Relaxed structures from a DFT study of CoCp2 adsorbed on amorphous InGaZnO4 with 6.9 OH per nm²

They can include metastable forms and reference structures, such as a clean host or a free molecule. Learned potentials proposed many of the starting structures, and made any amorphous part.

A slab (C10CoGa12H24In12O55Zn12, net moment 1 μB), relaxed in r2SCAN+rVV10 with the first 49 atoms held:
126
Lattice="10.829 0 0 0.3179 10.7511 0 0 0 33" pbc="T T F"
H 6.159 1.301 5.038
H 9.985 6.903 5
O 6.706 1.677 5.732
H 1.831 8.44 5.737
O 10.09 6.826 5.95
H 6.772 5.285 6.134
O 8.868 9.608 6.05
O 2.513 8.651 6.381
H 3.297 10.146 6.561
Zn 3.717 7.121 6.902
Zn 6.086 3.032 7.03
O 6.423 4.947 6.963
O 2.601 5.678 7.016
In 7.698 0.346 7.124
Zn 0.766 6.134 7.088
Ga 9.493 8.29 7.071
O 3.888 10.652 7.162
O 5.386 7.717 7.442
O 4.489 2.702 8.114
O 0.259 7.92 8.051
O 1.716 3.176 8.243
Zn 1.709 9.127 8.236
Ga 4.83 9.322 8.173
O 7.258 2.042 8.269
In 2.622 1.39 8.402
H 9.552 5.044 8.396
O 10.501 5.272 8.447
O 8.415 7.617 8.45
O 6.345 10.305 8.376
In 3.377 4.463 8.578
In 6.727 6.307 8.645
O 9.246 10.389 8.787
O 0.994 0.127 8.881
O 3.435 8.629 9.243
In 5.629 1.426 9.6
O 8.09 4.944 9.619
O 4.987 5.459 9.582
Ga 10.218 0.599 9.681
O 9.913 2.411 9.734
Zn 8.079 2.971 9.749
In 10.23 7.105 9.838
In 7.68 9.351 9.783
In 0.573 3.853 9.89
O 3.678 0.929 10.12
O 2.184 5.177 10.183
Zn 4.381 7.154 10.381
O 6.287 7.765 10.385
O 6.467 2.804 10.964
Zn 2.419 8.977 10.968
O 0.567 8.501 10.891
O 6.579 0.07 10.974
O 1.542 2.366 11.133
O 10.404 5.539 11.219
Zn 5.669 4.579 11.281
Ga 8.678 4.984 11.429
O 9.966 0.348 11.53
O 8.762 8.328 11.453
Ga 2.899 1.194 11.858
O 3.297 7.32 11.908
Ga 7.114 7.543 12.085
Ga 10.277 9.339 12.079
O 8.917 3.31 12.205
O 7.185 5.714 12.226
In 2.287 5.439 12.274
O 3.038 10.11 12.336
In 10.759 2.18 12.458
In 6.541 1.263 12.587
O 4.245 4.605 12.647
O 4.455 1.647 12.871
Zn 4.096 8.614 13.142
O 5.997 8.478 13.212
O 1.639 1.348 13.473
O 0.981 4.067 13.558
Ga 4.735 3.25 13.741
O 1.288 6.601 13.825
O 10.81 9.629 13.832
O 6.596 2.94 14.031
Ga 8.398 3.353 13.997
O 7.399 0.051 14.084
Zn 1.889 10.305 14.169
H 1.835 7.286 14.267
O 9.719 2.095 14.444
O 8.383 7.896 14.432
O 9.119 4.898 14.624
Ga 7.051 9.163 14.564
Zn 9.224 0.292 14.717
O 2.891 8.691 14.729
Ga 0.216 5.348 14.783
In 1.572 2.593 15.101
Zn 10.285 8.412 15.223
O 3.66 3.205 15.277
Ga 8.485 6.391 15.505
H 3.284 8.696 15.607
O 1.462 0.703 16.04
O 10.303 6.684 15.97
H 6.664 1.399 16.077
H 4.141 2.968 16.083
O 0.952 4.268 16.217
O 6.305 9.065 16.228
H 5.738 9.816 16.425
O 9.832 10.007 16.361
H 0.726 0.496 16.628
H 9.699 2.377 16.707
H 6.158 3.983 16.713
O 7.143 6.139 16.668
H 6.646 6.967 16.744
H 9.033 9.867 16.882
C 6.327 1.767 17.038
H 0.441 4.246 17.032
C 6.023 3.117 17.349
C 9.488 2.558 17.753
H 8.982 4.74 17.821
C 6.153 0.985 18.235
C 9.119 3.796 18.33
H 6.648 10.673 18.317
Co 7.582 2.428 18.541
H 9.633 0.509 18.636
C 5.698 3.171 18.744
C 9.425 1.558 18.783
C 5.716 1.846 19.272
H 5.466 4.071 19.292
C 8.818 3.557 19.714
C 9.072 2.19 20.005
H 5.515 1.563 20.293
H 8.472 4.303 20.413
H 8.934 1.705 20.958

A slab (C10CoGa12H24In12O55Zn12, net moment 1 μB), relaxed in r2SCAN+rVV10 with the first 49 atoms held:
126
Lattice="10.829 0 0 0.3179 10.7511 0 0 0 33" pbc="T T F"
H 6.159 1.301 5.038
H 9.985 6.903 5
O 6.706 1.677 5.732
H 1.831 8.44 5.737
O 10.09 6.826 5.95
H 6.772 5.285 6.134
O 8.868 9.608 6.05
O 2.513 8.651 6.381
H 3.297 10.146 6.561
Zn 3.717 7.121 6.902
Zn 6.086 3.032 7.03
O 6.423 4.947 6.963
O 2.601 5.678 7.016
In 7.698 0.346 7.124
Zn 0.766 6.134 7.088
Ga 9.493 8.29 7.071
O 3.888 10.652 7.162
O 5.386 7.717 7.442
O 4.489 2.702 8.114
O 0.259 7.92 8.051
O 1.716 3.176 8.243
Zn 1.709 9.127 8.236
Ga 4.83 9.322 8.173
O 7.258 2.042 8.269
In 2.622 1.39 8.402
H 9.552 5.044 8.396
O 10.501 5.272 8.447
O 8.415 7.617 8.45
O 6.345 10.305 8.376
In 3.377 4.463 8.578
In 6.727 6.307 8.645
O 9.246 10.389 8.787
O 0.994 0.127 8.881
O 3.435 8.629 9.243
In 5.629 1.426 9.6
O 8.09 4.944 9.619
O 4.987 5.459 9.582
Ga 10.218 0.599 9.681
O 9.913 2.411 9.734
Zn 8.079 2.971 9.749
In 10.23 7.105 9.838
In 7.68 9.351 9.783
In 0.573 3.853 9.89
O 3.678 0.929 10.12
O 2.184 5.177 10.183
Zn 4.381 7.154 10.381
O 6.287 7.765 10.385
O 6.467 2.804 10.964
Zn 2.419 8.977 10.968
O 0.558 8.506 10.896
O 6.576 0.069 10.976
O 1.549 2.368 11.123
O 10.4 5.54 11.214
Zn 5.671 4.574 11.288
Ga 8.681 4.976 11.433
O 9.966 0.347 11.53
O 8.755 8.316 11.497
Ga 2.903 1.191 11.864
O 3.308 7.317 11.909
Ga 7.094 7.524 12.055
Ga 10.277 9.344 12.1
O 8.902 3.306 12.214
O 7.182 5.704 12.215
In 2.317 5.417 12.277
O 3.065 10.104 12.32
In 10.756 2.193 12.447
In 6.579 1.28 12.588
O 4.272 4.603 12.672
O 4.469 1.638 12.884
Zn 4.121 8.618 13.14
O 6.034 8.387 13.254
O 1.623 1.32 13.45
O 0.953 4.059 13.516
Ga 4.746 3.229 13.764
O 1.391 6.55 13.871
O 10.794 9.589 13.86
O 7.486 0.004 14.002
O 6.617 2.941 14.038
Ga 8.416 3.4 14.026
Zn 1.906 10.279 14.186
H 1.89 7.267 14.306
O 9.746 2.141 14.451
O 9.106 5.017 14.538
Ga 6.933 9.257 14.617
Zn 9.25 0.332 14.724
Ga 0.21 5.346 14.751
O 2.985 8.725 14.766
In 1.523 2.553 15.089
O 8.224 8.045 15.083
O 3.64 3.144 15.281
Zn 10.223 8.485 15.356
H 3.596 8.977 15.476
Ga 8.551 6.344 15.727
H 4.51 6.428 15.849
O 5.607 9.656 15.815
H 3.744 3.904 15.875
H 5.49 10.61 15.874
O 1.49 0.668 16.03
O 10.389 6.702 15.977
O 0.739 4.155 16.193
O 10.066 10.172 16.405
H 0.683 0.432 16.512
C 3.957 6.082 16.712
H 2.142 7.393 16.687
O 7.37 5.704 16.919
H 1.158 4.572 16.955
H 9.402 10.146 17.099
H 6.749 6.387 17.195
C 2.704 6.609 17.17
H 5.318 4.569 17.622
C 4.377 5.1 17.647
H 6.295 8.561 17.794
H 3.905 9.659 18.169
C 2.306 5.89 18.336
Co 4.114 6.913 18.619
C 5.651 8.342 18.632
C 3.364 5.001 18.664
C 4.361 8.93 18.824
H 1.411 6.071 18.911
H 3.403 4.348 19.523
C 5.839 7.389 19.657
H 6.683 6.724 19.761
C 3.804 8.422 20.038
C 4.691 7.436 20.527
H 2.841 8.677 20.45
H 4.538 6.815 21.397

A slab (C10CoGa12H24In12O55Zn12, net moment 1 μB), relaxed in r2SCAN+rVV10 with the first 49 atoms held:
126
Lattice="10.829 0 0 0.3179 10.7511 0 0 0 33" pbc="T T F"
H 6.159 1.301 5.038
H 9.985 6.903 5
O 6.706 1.677 5.732
H 1.831 8.44 5.737
O 10.09 6.826 5.95
H 6.772 5.285 6.134
O 8.868 9.608 6.05
O 2.513 8.651 6.381
H 3.297 10.146 6.561
Zn 3.717 7.121 6.902
Zn 6.086 3.032 7.03
O 6.423 4.947 6.963
O 2.601 5.678 7.016
In 7.698 0.346 7.124
Zn 0.766 6.134 7.088
Ga 9.493 8.29 7.071
O 3.888 10.652 7.162
O 5.386 7.717 7.442
O 4.489 2.702 8.114
O 0.259 7.92 8.051
O 1.716 3.176 8.243
Zn 1.709 9.127 8.236
Ga 4.83 9.322 8.173
O 7.258 2.042 8.269
In 2.622 1.39 8.402
H 9.552 5.044 8.396
O 10.501 5.272 8.447
O 8.415 7.617 8.45
O 6.345 10.305 8.376
In 3.377 4.463 8.578
In 6.727 6.307 8.645
O 9.246 10.389 8.787
O 0.994 0.127 8.881
O 3.435 8.629 9.243
In 5.629 1.426 9.6
O 8.09 4.944 9.619
O 4.987 5.459 9.582
Ga 10.218 0.599 9.681
O 9.913 2.411 9.734
Zn 8.079 2.971 9.749
In 10.23 7.105 9.838
In 7.68 9.351 9.783
In 0.573 3.853 9.89
O 3.678 0.929 10.12
O 2.184 5.177 10.183
Zn 4.381 7.154 10.381
O 6.287 7.765 10.385
O 6.467 2.804 10.964
Zn 2.419 8.977 10.968
O 0.568 8.499 10.891
O 6.584 0.074 10.976
O 1.537 2.365 11.13
O 10.404 5.536 11.219
Zn 5.674 4.58 11.28
Ga 8.679 4.982 11.43
O 8.768 8.322 11.444
O 9.953 0.344 11.525
Ga 2.892 1.194 11.856
O 3.298 7.323 11.906
Ga 7.122 7.542 12.081
Ga 10.278 9.335 12.082
O 8.906 3.307 12.211
O 7.185 5.713 12.223
In 2.291 5.443 12.273
O 3.044 10.111 12.331
In 10.741 2.171 12.442
In 6.531 1.256 12.598
O 4.246 4.611 12.639
O 4.446 1.65 12.874
Zn 4.106 8.611 13.144
O 6.007 8.482 13.192
O 1.614 1.337 13.463
O 0.966 4.074 13.552
Ga 4.713 3.255 13.739
O 1.327 6.597 13.846
O 10.817 9.639 13.827
O 6.584 2.942 14.037
Ga 8.395 3.361 14.006
O 7.386 0.046 14.108
Zn 1.909 10.294 14.163
H 1.873 7.276 14.296
O 8.4 7.918 14.434
O 9.724 2.106 14.455
O 9.113 4.916 14.613
Ga 7.031 9.155 14.576
Zn 9.209 0.3 14.723
O 2.926 8.7 14.741
Ga 0.213 5.358 14.773
In 1.485 2.578 15.088
O 3.59 3.221 15.243
Zn 10.3 8.426 15.225
Ga 8.494 6.41 15.512
H 3.401 8.756 15.577
H 6.02 1.791 15.878
O 10.319 6.694 15.958
O 1.474 0.704 16.064
H 4.027 3.101 16.098
O 6.119 8.92 16.134
O 0.875 4.241 16.245
O 9.957 10.05 16.358
H 0.673 0.444 16.542
H 5.983 9.737 16.626
O 7.148 6.197 16.668
H 6.671 7.042 16.717
H 3.689 0.751 16.866
C 5.835 1.421 16.877
H 0.23 4.204 16.958
H 5.047 4.968 16.975
H 9.267 9.951 17.02
C 4.632 0.867 17.386
H 7.82 1.786 17.85
C 6.811 1.409 17.932
H 2.729 3.931 17.933
C 4.872 4.535 17.949
Co 5.189 2.546 18.501
C 3.671 3.995 18.458
C 4.863 0.546 18.765
H 6.893 4.772 18.845
C 5.876 4.435 18.969
C 6.227 0.817 19.08
H 4.129 0.133 19.44
C 3.943 3.522 19.784
H 6.697 0.685 20.041
C 5.286 3.864 20.122
H 3.236 3.024 20.431
H 5.783 3.64 21.053

A slab (C10CoGa12H24In12O55Zn12, net moment 1 μB), relaxed in r2SCAN+rVV10 with the first 49 atoms held:
126
Lattice="10.829 0 0 0.3179 10.7511 0 0 0 33" pbc="T T F"
H 6.159 1.301 5.038
H 9.985 6.903 5
O 6.706 1.677 5.732
H 1.831 8.44 5.737
O 10.09 6.826 5.95
H 6.772 5.285 6.134
O 8.868 9.608 6.05
O 2.513 8.651 6.381
H 3.297 10.146 6.561
Zn 3.717 7.121 6.902
Zn 6.086 3.032 7.03
O 6.423 4.947 6.963
O 2.601 5.678 7.016
In 7.698 0.346 7.124
Zn 0.766 6.134 7.088
Ga 9.493 8.29 7.071
O 3.888 10.652 7.162
O 5.386 7.717 7.442
O 4.489 2.702 8.114
O 0.259 7.92 8.051
O 1.716 3.176 8.243
Zn 1.709 9.127 8.236
Ga 4.83 9.322 8.173
O 7.258 2.042 8.269
In 2.622 1.39 8.402
H 9.552 5.044 8.396
O 10.501 5.272 8.447
O 8.415 7.617 8.45
O 6.345 10.305 8.376
In 3.377 4.463 8.578
In 6.727 6.307 8.645
O 9.246 10.389 8.787
O 0.994 0.127 8.881
O 3.435 8.629 9.243
In 5.629 1.426 9.6
O 8.09 4.944 9.619
O 4.987 5.459 9.582
Ga 10.218 0.599 9.681
O 9.913 2.411 9.734
Zn 8.079 2.971 9.749
In 10.23 7.105 9.838
In 7.68 9.351 9.783
In 0.573 3.853 9.89
O 3.678 0.929 10.12
O 2.184 5.177 10.183
Zn 4.381 7.154 10.381
O 6.287 7.765 10.385
O 6.467 2.804 10.964
Zn 2.419 8.977 10.968
O 0.568 8.5 10.891
O 6.584 0.074 10.977
O 1.536 2.365 11.129
O 10.403 5.537 11.219
Zn 5.674 4.58 11.279
Ga 8.678 4.982 11.431
O 8.768 8.322 11.445
O 9.952 0.344 11.524
Ga 2.891 1.194 11.856
O 3.298 7.323 11.906
Ga 7.121 7.543 12.082
Ga 10.277 9.335 12.082
O 8.905 3.307 12.211
O 7.185 5.713 12.223
In 2.29 5.443 12.273
O 3.043 10.111 12.331
In 10.74 2.171 12.44
In 6.531 1.257 12.598
O 4.246 4.61 12.639
O 4.445 1.649 12.874
Zn 4.106 8.612 13.144
O 6.006 8.482 13.194
O 1.613 1.338 13.461
O 0.963 4.075 13.55
Ga 4.712 3.254 13.739
O 1.326 6.597 13.845
O 10.815 9.64 13.827
O 6.583 2.941 14.04
Ga 8.393 3.361 14.007
O 7.386 0.048 14.108
Zn 1.907 10.295 14.163
H 1.871 7.277 14.295
O 8.398 7.919 14.438
O 9.724 2.107 14.455
O 9.11 4.917 14.614
Ga 7.03 9.157 14.578
Zn 9.209 0.301 14.722
O 2.924 8.7 14.741
Ga 0.211 5.359 14.771
In 1.479 2.578 15.086
O 3.585 3.223 15.24
Zn 10.299 8.427 15.225
Ga 8.493 6.411 15.515
H 3.398 8.756 15.578
H 6.02 1.786 15.91
O 10.318 6.694 15.958
O 1.467 0.704 16.062
H 4.019 3.109 16.097
O 6.121 8.931 16.139
O 0.869 4.241 16.244
O 9.957 10.051 16.358
H 0.666 0.443 16.538
H 5.983 9.75 16.625
O 7.149 6.197 16.674
H 6.673 7.043 16.725
H 3.662 0.769 16.856
C 5.812 1.424 16.908
H 0.221 4.202 16.954
H 5.067 4.981 16.969
H 9.266 9.951 17.02
C 4.595 0.884 17.395
H 7.776 1.786 17.925
H 2.711 3.981 17.872
C 4.861 4.558 17.94
C 6.763 1.416 17.987
C 3.641 4.034 18.42
Co 5.139 2.567 18.51
C 4.792 0.571 18.781
H 6.862 4.769 18.888
C 5.837 4.447 18.987
C 6.149 0.834 19.125
H 4.039 0.168 19.442
C 3.871 3.567 19.756
H 6.596 0.707 20.098
C 5.209 3.892 20.128
H 3.14 3.082 20.386
H 5.678 3.666 21.073
